Relaxed structures: P6/mmm YSi2(10-10) on P212121 BaSiO3(001)

8 cells of YSi2(10-10) on 5 of BaSiO3(001), with [1-213] along [010]; the film is strained by +0.9% and −2.4% in the plane and +1.6% along its normal. The learned potential PET-MAD placed the film on the substrate, for up to three pairs of terminations. DFT then relaxed up to 6 Å on each side of the interface, with the rest of the substrate held and the rest of the film rigid, and the same atoms of each slab alone.

The interface (30 Ba, 90 O, 94 Si and 32 Y atoms), relaxed in r2SCAN+rVV10:
246
Lattice="0 5.5765 0 -22.8471 0 0 0 0 44.8" pbc="T T F"
O -19.374 2.272 6.56
O -14.805 2.272 6.56
O -10.235 2.272 6.56
O -5.666 2.272 6.56
O -1.097 2.272 6.56
Ba -21.589 3.793 6.851
Ba -17.02 3.793 6.851
Ba -12.45 3.793 6.851
Ba -7.881 3.793 6.851
Ba -3.311 3.793 6.851
O -19.38 5.154 7.347
O -14.811 5.154 7.347
O -10.241 5.154 7.347
O -5.672 5.154 7.347
O -1.102 5.154 7.347
Si -19.076 1.128 7.617
Si -14.507 1.128 7.617
Si -9.937 1.128 7.617
Si -5.368 1.128 7.617
Si -0.798 1.128 7.617
O -22.007 1.173 7.997
O -17.437 1.173 7.997
O -12.868 1.173 7.997
O -8.299 1.173 7.997
O -3.729 1.173 7.997
O -19.721 1.515 9.126
O -15.151 1.515 9.126
O -10.582 1.515 9.126
O -6.013 1.515 9.126
O -1.443 1.515 9.126
Si -21.345 1.656 9.445
Si -16.775 1.656 9.445
Si -12.206 1.656 9.445
Si -7.636 1.656 9.445
Si -3.067 1.656 9.445
O -21.642 3.227 9.634
O -17.072 3.227 9.634
O -12.503 3.227 9.634
O -7.934 3.227 9.634
O -3.364 3.227 9.634
Ba -19.302 4.535 10.3
Ba -14.733 4.535 10.3
Ba -10.164 4.535 10.3
Ba -5.594 4.535 10.3
Ba -1.025 4.535 10.3
O -21.688 0.664 10.65
O -17.119 0.664 10.65
O -12.549 0.664 10.65
O -7.98 0.664 10.65
O -3.41 0.664 10.65
O -19.436 3.43 12.684
O -14.866 3.43 12.684
O -10.297 3.43 12.684
O -5.727 3.43 12.684
O -1.158 3.43 12.684
Ba -21.793 1.756 13.007
Ba -17.224 1.756 13.007
Ba -12.654 1.756 13.007
Ba -8.085 1.756 13.007
Ba -3.515 1.756 13.007
O -19.449 0.448 13.595
O -14.879 0.448 13.595
O -10.31 0.448 13.595
O -5.74 0.448 13.595
O -1.171 0.448 13.595
Si -19.749 4.471 13.858
Si -15.179 4.471 13.858
Si -10.61 4.471 13.858
Si -6.04 4.471 13.858
Si -1.471 4.471 13.858
O -21.371 4.358 14.227
O -16.802 4.358 14.227
O -12.232 4.358 14.227
O -7.663 4.358 14.227
O -3.093 4.358 14.227
O -19.086 4.007 15.316
O -14.517 4.007 15.316
O -9.948 4.007 15.316
O -5.378 4.007 15.316
O -0.809 4.007 15.316
Si -22.034 3.893 15.685
Si -17.464 3.893 15.685
Si -12.895 3.893 15.685
Si -8.325 3.893 15.685
Si -3.756 3.893 15.685
O -21.733 2.341 15.948
O -17.164 2.341 15.948
O -12.595 2.341 15.948
O -8.025 2.341 15.948
O -3.456 2.341 15.948
Ba -19.508 1.032 16.536
Ba -14.939 1.032 16.536
Ba -10.37 1.032 16.536
Ba -5.8 1.032 16.536
Ba -1.231 1.032 16.536
O -21.72 4.935 16.859
O -17.151 4.935 16.859
O -12.582 4.935 16.859
O -8.012 4.935 16.859
O -3.443 4.935 16.859
O -19.358 2.071 18.905
O -10.185 2.084 18.891
O -5.649 2.113 18.938
O -1.036 2.113 18.923
O -14.764 2.007 19.021
Ba -17.005 3.723 19.201
Ba -12.475 3.723 19.215
Ba -21.61 3.763 19.19
Ba -7.87 3.777 19.189
Ba -3.325 3.768 19.199
O -19.388 5.048 19.793
O -14.799 4.969 19.8
O -10.228 5.069 19.795
O -5.642 5.086 19.768
O -1.134 5.089 19.754
Si -19.061 1.014 20.068
Si -9.893 1.034 20.061
Si -5.347 1.047 20.09
Si -0.784 1.038 20.078
Si -14.494 0.918 20.164
O -22.022 1.022 20.515
O -17.445 1.063 20.46
O -8.276 1.098 20.466
O -3.733 1.137 20.492
O -12.879 0.946 20.586
O -19.727 1.504 21.516
O -10.55 1.54 21.5
O -1.442 1.507 21.54
O -15.196 1.276 21.647
O -6.018 1.455 21.57
Si -16.809 1.609 21.903
Si -12.156 1.618 21.921
Si -21.336 1.658 21.889
Si -7.63 1.702 21.879
Si -3.052 1.695 21.908
O -16.977 3.203 21.932
O -7.874 3.276 21.941
O -21.659 3.22 21.961
O -12.533 3.173 21.968
O -3.332 3.262 22.029
Ba -19.287 4.324 22.605
Ba -10.153 4.343 22.628
Ba -5.517 4.524 22.721
Ba -1.016 4.523 22.687
Ba -14.691 4.335 22.87
O -17.357 0.741 23.139
O -3.378 0.688 23.119
O -8.05 0.767 23.133
O -21.613 0.702 23.165
O -12.297 0.683 23.215
Si -20.831 0.818 24.923
Si -8.763 0.889 24.865
Si -3.39 0.651 25.135
Y -17.759 0.892 25.314
Y -11.855 0.873 25.384
Si -17.536 3.663 25.418
Si -12.028 3.655 25.412
Si -14.801 0.874 25.486
Si -6.35 3.277 25.469
Si -0.489 3.427 25.555
Y -20.509 3.562 26.45
Y -3.388 3.432 26.533
Y -9.123 3.575 26.455
Y -6.218 0.591 26.601
Y -0.564 0.689 26.617
Y -14.792 3.607 26.654
Si -20.371 0.776 27.399
Si -9.24 0.772 27.356
Si -3.409 0.649 27.61
Si -14.844 0.82 27.739
Si -6.297 3.4 27.719
Si -17.731 3.624 27.666
Si -11.912 3.554 27.668
Si -0.474 3.529 27.801
Si -18.997 2.042 28.817
Si -7.809 2 28.818
Si -1.992 2.069 28.845
Si -4.817 4.824 28.85
Si -21.78 5.007 28.808
Si -10.527 5.014 28.826
Si -13.253 2.078 28.866
Si -16.286 4.971 28.883
Y -21.896 2.142 30.04
Y -7.686 4.857 30.037
Y -16.233 2.128 30.101
Y -10.512 2.135 30.07
Y -4.845 2.072 30.058
Y -19.071 4.903 30.075
Y -13.343 4.918 30.098
Y -1.937 4.884 30.068
Si -19.083 2.114 31.159
Si -13.371 2.114 31.159
Si -7.66 2.114 31.159
Si -1.948 2.114 31.159
Si -21.939 4.902 31.159
Si -16.227 4.902 31.159
Si -10.516 4.902 31.159
Si -4.804 4.902 31.159
Si -20.511 0.719 32.379
Si -14.799 0.719 32.379
Si -9.087 0.719 32.379
Si -3.375 0.719 32.379
Si -17.655 3.507 32.379
Si -11.943 3.507 32.379
Si -6.231 3.507 32.379
Si -0.519 3.507 32.379
Y -17.656 0.719 33.483
Y -11.944 0.719 33.483
Y -6.232 0.719 33.483
Y -0.52 0.719 33.483
Y -20.512 3.507 33.483
Y -14.8 3.507 33.483
Y -9.088 3.507 33.483
Y -3.376 3.507 33.483
Si -20.509 0.718 34.696
Si -14.798 0.718 34.696
Si -9.086 0.718 34.696
Si -3.374 0.718 34.696
Si -17.654 3.506 34.696
Si -11.942 3.506 34.696
Si -6.23 3.506 34.696
Si -0.518 3.506 34.696
Si -19.087 2.118 35.93
Si -13.376 2.118 35.93
Si -7.664 2.118 35.93
Si -1.952 2.118 35.93
Si -21.943 4.906 35.93
Si -16.232 4.906 35.93
Si -10.52 4.906 35.93
Si -4.808 4.906 35.93
Y -21.939 2.113 37.114
Y -16.227 2.113 37.114
Y -10.515 2.113 37.114
Y -4.804 2.113 37.114
Y -19.083 4.901 37.114
Y -13.371 4.901 37.114
Y -7.66 4.901 37.114
Y -1.948 4.901 37.114
Si -19.085 2.109 38.21
Si -13.374 2.109 38.21
Si -7.662 2.109 38.21
Si -1.95 2.109 38.21
Si -21.941 4.897 38.21
Si -16.23 4.897 38.21
Si -10.518 4.897 38.21
Si -4.806 4.897 38.21

The strained slab of P6/mmm YSi2(10-10) alone (64 Si and 32 Y atoms), relaxed in r2SCAN+rVV10:
96
Lattice="0 5.5765 0 -22.8471 0 0 0 0 25.92" pbc="T T F"
Si -20.506 0.74 6.575
Si -14.794 0.74 6.575
Si -9.082 0.74 6.575
Si -3.37 0.74 6.575
Si -17.65 3.528 6.575
Si -11.938 3.528 6.575
Si -6.226 3.528 6.575
Si -0.514 3.528 6.575
Y -17.65 0.74 7.704
Y -11.938 0.741 7.704
Y -6.227 0.74 7.704
Y -0.515 0.74 7.704
Y -20.506 3.528 7.704
Y -14.794 3.529 7.704
Y -9.082 3.529 7.704
Y -3.37 3.528 7.704
Si -20.507 0.741 8.842
Si -14.796 0.742 8.841
Si -9.084 0.742 8.841
Si -3.372 0.741 8.841
Si -17.651 3.53 8.841
Si -11.94 3.53 8.841
Si -6.228 3.53 8.841
Si -0.516 3.529 8.841
Si -19.076 2.132 10.049
Si -13.364 2.132 10.049
Si -7.652 2.132 10.049
Si -1.941 2.132 10.049
Si -21.932 4.92 10.049
Si -16.22 4.92 10.049
Si -10.508 4.92 10.049
Si -4.796 4.92 10.049
Y -21.933 2.133 11.256
Y -16.221 2.133 11.256
Y -10.509 2.133 11.256
Y -4.797 2.133 11.256
Y -19.076 4.921 11.256
Y -13.365 4.921 11.256
Y -7.653 4.921 11.256
Y -1.941 4.921 11.256
Si -19.077 2.133 12.35
Si -13.365 2.133 12.35
Si -7.654 2.133 12.35
Si -1.942 2.133 12.35
Si -21.933 4.921 12.35
Si -16.221 4.921 12.35
Si -10.509 4.921 12.35
Si -4.798 4.921 12.35
Si -20.504 0.738 13.57
Si -14.793 0.738 13.57
Si -9.081 0.738 13.57
Si -3.369 0.738 13.57
Si -17.648 3.526 13.57
Si -11.937 3.526 13.57
Si -6.225 3.526 13.57
Si -0.513 3.526 13.57
Y -17.649 0.738 14.674
Y -11.938 0.738 14.674
Y -6.226 0.738 14.674
Y -0.514 0.738 14.674
Y -20.505 3.526 14.674
Y -14.794 3.526 14.674
Y -9.082 3.526 14.674
Y -3.37 3.526 14.674
Si -20.503 0.737 15.887
Si -14.792 0.737 15.887
Si -9.08 0.737 15.887
Si -3.368 0.737 15.887
Si -17.647 3.525 15.887
Si -11.936 3.525 15.887
Si -6.224 3.525 15.887
Si -0.512 3.525 15.887
Si -19.081 2.137 17.121
Si -13.37 2.137 17.121
Si -7.658 2.137 17.121
Si -1.946 2.137 17.121
Si -21.937 4.925 17.121
Si -16.225 4.925 17.121
Si -10.514 4.925 17.121
Si -4.802 4.925 17.121
Y -21.933 2.132 18.305
Y -16.221 2.132 18.305
Y -10.509 2.132 18.305
Y -4.798 2.132 18.305
Y -19.077 4.92 18.305
Y -13.365 4.92 18.305
Y -7.653 4.92 18.305
Y -1.942 4.92 18.305
Si -19.079 2.128 19.401
Si -13.368 2.128 19.401
Si -7.656 2.128 19.401
Si -1.944 2.128 19.401
Si -21.935 4.916 19.401
Si -16.224 4.916 19.401
Si -10.512 4.916 19.401
Si -4.8 4.916 19.401
